Relaxed structures from a DFT study of the aqueous equilibrium [In(H2O)6]³⁺ + C2H2O2S²⁻ ⇌ [In(C2H2O2S)(H2O)4]⁺ + 2 H2O; ligand, in any protonation state: thioglycolate

They can include metastable forms and fragments. Learned potentials proposed many of the starting structures.

A dissolved species (2 C, 10 H, 1 In, 6 O and 1 S atoms, charge +1, singlet), relaxed in B3LYP-D4 in a continuum of water:
20
pbc="F F F"
In 0.03 0.155 -0.307
S -1.934 0.888 0.933
C -1.695 -0.288 2.324
C -0.488 -1.238 2.32
O 0.35 -1.225 1.344
O -0.374 -2.001 3.293
H -1.631 0.289 3.259
H -2.589 -0.925 2.399
O -0.925 -1.447 -1.639
O 1.601 1.649 0.431
O 0.114 1.364 -2.216
O 1.857 -0.835 -1.152
H 2.502 -1.121 -0.483
H 2.301 1.861 -0.211
H 0.207 2.322 -2.073
H -0.43 -1.654 -2.451
H -0.666 1.255 -2.787
H 1.249 2.505 0.73
H -1.835 -1.257 -1.924
H 2.354 -0.297 -1.792

A dissolved species (2 C, 12 H, 1 In, 7 O and 1 S atoms, charge +1, singlet), relaxed in B3LYP-D4 in a continuum of water:
23
pbc="F F F"
In -0.006 -0.339 0.09
S 2.29 -0.201 -0.722
C 2.284 1.628 -0.867
C 1.355 2.413 0.068
O 0.305 1.843 0.532
O 1.641 3.603 0.296
H 3.311 1.982 -0.704
H 1.996 1.912 -1.892
O 0.122 -2.478 1.06
O -2.126 -0.367 0.76
O 0.248 -0.119 2.446
O -0.714 -1.973 -1.489
O -1.063 0.852 -1.698
H 0.815 -2.573 1.735
H 0.293 -3.175 0.404
H -2.299 -0.965 1.508
H -2.762 -0.613 0.066
H -0.401 -0.576 3.005
H 0.167 0.824 2.663
H -0.639 -1.672 -2.41
H -1.644 -2.239 -1.384
H -1.89 0.472 -2.038
H -1.282 1.76 -1.43

A dissolved species (2 C, 8 H, 1 In, 5 O and 1 S atoms, charge +1, singlet), relaxed in B3LYP-D4 in a continuum of water:
17
pbc="F F F"
In -0.453 -0.303 -0.06
S 0.681 -1.721 1.518
C 2.223 -0.719 1.551
C 2.331 0.549 0.691
O 1.347 0.916 -0.054
O 3.395 1.18 0.759
H 3.058 -1.372 1.255
H 2.402 -0.408 2.591
O -0.35 -0.253 -2.261
O -1.614 1.54 0.297
O -2.449 -1.261 -0.448
H -1.107 2.363 0.172
H 0.132 0.515 -2.618
H -2.826 -1.736 0.314
H -2.426 1.637 -0.233
H -1.203 -0.283 -2.73
H -3.143 -0.645 -0.745

A dissolved species (2 C, 10 H, 1 In, 6 O and 1 S atoms, charge +1, singlet), relaxed in B3LYP-D4 in a continuum of water:
20
pbc="F F F"
In -0.114 -0.327 0.05
S 0.379 0.186 -2.28
C 0.777 1.953 -1.974
C 0.62 2.535 -0.562
O 0.846 3.749 -0.429
O 0.279 1.78 0.422
H 0.149 2.567 -2.636
H 1.824 2.131 -2.265
O 1.939 -1.004 0.801
O -0.645 -2.526 0.128
O -0.563 -0.385 2.244
O -2.386 -0.019 0.038
H 2.518 -1.394 0.124
H 1.928 -1.639 1.538
H 0.059 -3.115 -0.196
H -1.442 -2.758 -0.38
H -0.057 0.261 2.767
H -0.413 -1.249 2.667
H -2.827 -0.258 -0.795
H -2.871 -0.488 0.739

A dissolved species with 12 outer waters (2 C, 34 H, 1 In, 18 O and 1 S atoms, charge +1, singlet), relaxed in B3LYP-D4 in a continuum of water:
56
pbc="F F F"
In 0.397 0.169 0.147
S 0.965 1.256 -2.036
C 1.185 2.93 -1.321
C 1.432 3.034 0.187
O 1.723 4.161 0.641
O 1.308 2.007 0.934
H 0.288 3.531 -1.532
H 2.029 3.418 -1.828
O 2.259 -1.088 0.325
O -0.798 -1.597 -0.428
O 0.289 -0.339 2.26
O -1.613 1.214 0.279
H 2.821 -1.069 -0.487
H 2.073 -2.043 0.535
H -0.343 -2.314 -0.961
H -1.62 -1.322 -0.906
H -0.002 0.36 2.917
H -0.036 -1.245 2.516
H -2.3 0.724 -0.227
H -2.024 1.525 1.129
O -0.42 1.6 3.917
H 0.078 2.42 3.705
H -1.322 1.782 3.568
O -1.082 -5.582 -2.711
H -1.184 -6.33 -2.101
H -1.991 -5.299 -2.901
O -0.305 -2.893 2.755
H -1.194 -3.16 2.476
H 0.302 -3.263 2.07
O 2.392 -2.828 -3.413
H 2.84 -2.049 -3.008
H 2.047 -2.508 -4.261
O 0.462 -3.571 -1.646
H -0.093 -4.289 -2.036
H 1.137 -3.318 -2.327
O -2.704 2.243 2.515
H -3.646 2.129 2.712
H -2.532 3.223 2.49
O 3.517 -0.694 -2.065
H 4.439 -0.407 -2.158
H 2.964 0.107 -2.214
O 0.693 4.117 3.19
H 1.176 4.694 3.801
H 1.183 4.159 2.329
O -1.955 1.118 -3.504
H -1.075 1.264 -3.087
H -2.354 2 -3.554
O 1.522 -3.631 0.822
H 1.155 -3.786 -0.087
H 2.185 -4.322 0.974
O -1.894 4.812 2.541
H -1.868 5.239 1.671
H -0.947 4.641 2.773
O -2.961 -0.382 -1.485
H -3.874 -0.684 -1.597
H -2.723 0.136 -2.297

A dissolved species with 12 outer waters (2 C, 36 H, 1 In, 19 O and 1 S atoms, charge +1, singlet), relaxed in B3LYP-D4 in a continuum of water:
59
pbc="F F F"
In 0.289 0.046 0.198
S 2.539 -0.511 -0.777
C 3.122 1.183 -1.124
C 2.373 2.311 -0.417
O 1.263 2.08 0.148
O 2.893 3.455 -0.452
H 4.184 1.256 -0.851
H 3.047 1.382 -2.205
O 0.517 -2.01 1.427
O -1.675 0.192 1.257
O 0.908 0.61 2.39
O -0.84 -1.446 -1.168
O -0.939 1.376 -1.263
H 1.435 -2.056 1.798
H 0.417 -2.796 0.835
H -1.749 -0.464 2.004
H -2.421 0.016 0.617
H 0.397 0.143 3.069
H 0.803 1.576 2.588
H -0.695 -1.285 -2.143
H -0.586 -2.388 -0.999
H -1.851 1.039 -1.353
H -1.035 2.305 -0.908
O -5.927 -1.028 -0.776
H -6.237 -1.38 -1.626
H -6.113 -1.735 -0.138
O -2.108 2.789 2.238
H -2.012 1.857 1.946
H -1.234 2.998 2.636
O -1.351 3.846 -0.22
H -0.517 4.293 0.042
H -1.722 3.537 0.641
O 3.158 -1.905 2.124
H 3.308 -1.308 2.874
H 3.294 -1.345 1.33
O -1.509 -1.613 3.215
H -2.168 -2.323 3.246
H -0.756 -1.971 2.688
O 1.05 4.947 0.853
H 1.789 4.497 0.357
H 1.299 5.88 0.932
O 2.109 -2.052 -3.546
H 2.815 -1.874 -4.188
H 2.323 -1.498 -2.755
O -0.43 -1.038 -3.786
H 0.475 -1.422 -3.869
H -0.999 -1.602 -4.331
O 0.542 3.267 2.967
H 0.792 3.931 2.276
H 0.872 3.613 3.81
O 0.064 -3.899 -0.463
H 0.77 -4.181 -1.107
H -0.526 -4.658 -0.346
O 1.937 -4.514 -2.298
H 2.805 -4.717 -1.917
H 2.066 -3.673 -2.799
O -3.302 -0.222 -0.796
H -2.72 -0.955 -1.079
H -4.23 -0.556 -0.806
